Relaxed structures: Fm-3m Ac(111) on Fm-3m SrF2(111)

1 cell of Ac(111) on 1 of SrF2(111), with [1-10] along [10-1]; the film is strained by +2.1% and +2.1% in the plane and −0.8% along its normal. The learned potential PET-MAD placed the film on the substrate, for up to three pairs of terminations. DFT then relaxed up to 6 Å on each side of the interface, with the rest of the substrate held and the rest of the film rigid, and the same atoms of each slab alone.

The interface (4 Ac, 12 F and 6 Sr atoms), relaxed in r2SCAN+rVV10:
22
Lattice="4.0827 0 0 -2.0414 3.5358 0 0 0 44.8" pbc="T T F"
F 0.004 0.002 7.223
Sr 2.043 1.178 8.038
F 0.004 2.357 8.877
F 2.043 1.18 10.515
Sr -0.002 2.357 11.354
F 0 0 12.191
F 0 2.357 13.858
Sr 0 0 14.691
F 2.041 1.179 15.525
F 0 0 17.192
Sr 2.041 1.179 18.025
F 0 2.357 18.858
F 2.041 1.179 20.525
Sr 0.007 2.361 21.355
F 0.01 0.006 22.189
F 0.023 2.369 23.842
Sr 0.029 0.015 24.681
F 2.075 1.197 25.523
Ac 2.103 1.205 28.174
Ac 0.03 2.405 31.412
Ac 2.087 1.201 34.614
Ac 0.03 0.037 37.684

The slab of Fm-3m SrF2(111) alone (12 F and 6 Sr atoms), relaxed in r2SCAN+rVV10:
18
Lattice="4.0827 0 0 -2.0414 3.5358 0 0 0 32" pbc="T T F"
F 0.004 0.002 6.864
Sr 2.043 1.178 7.68
F 0.004 2.357 8.518
F 2.043 1.18 10.156
Sr -0.002 2.357 10.996
F 0 0 11.832
F 0 2.357 13.499
Sr 0 0 14.333
F 2.041 1.179 15.166
F 0 0 16.833
Sr 2.041 1.179 17.666
F 0 2.357 18.5
F 2.041 1.179 20.166
Sr -0.002 2.356 21.005
F 2.04 3.534 21.845
F 0 2.356 23.48
Sr 2.04 3.531 24.323
F 2.04 1.174 25.136

The strained slab of Fm-3m Ac(111) alone (4 Ac atoms), relaxed in r2SCAN+rVV10:
4
Lattice="4.0827 0 0 -2.0414 3.5358 0 0 0 22.4" pbc="T T F"
Ac -0.985 1.771 6.425
Ac 1.023 2.966 9.524
Ac -1.001 1.754 12.773
Ac 1.025 0.59 15.842
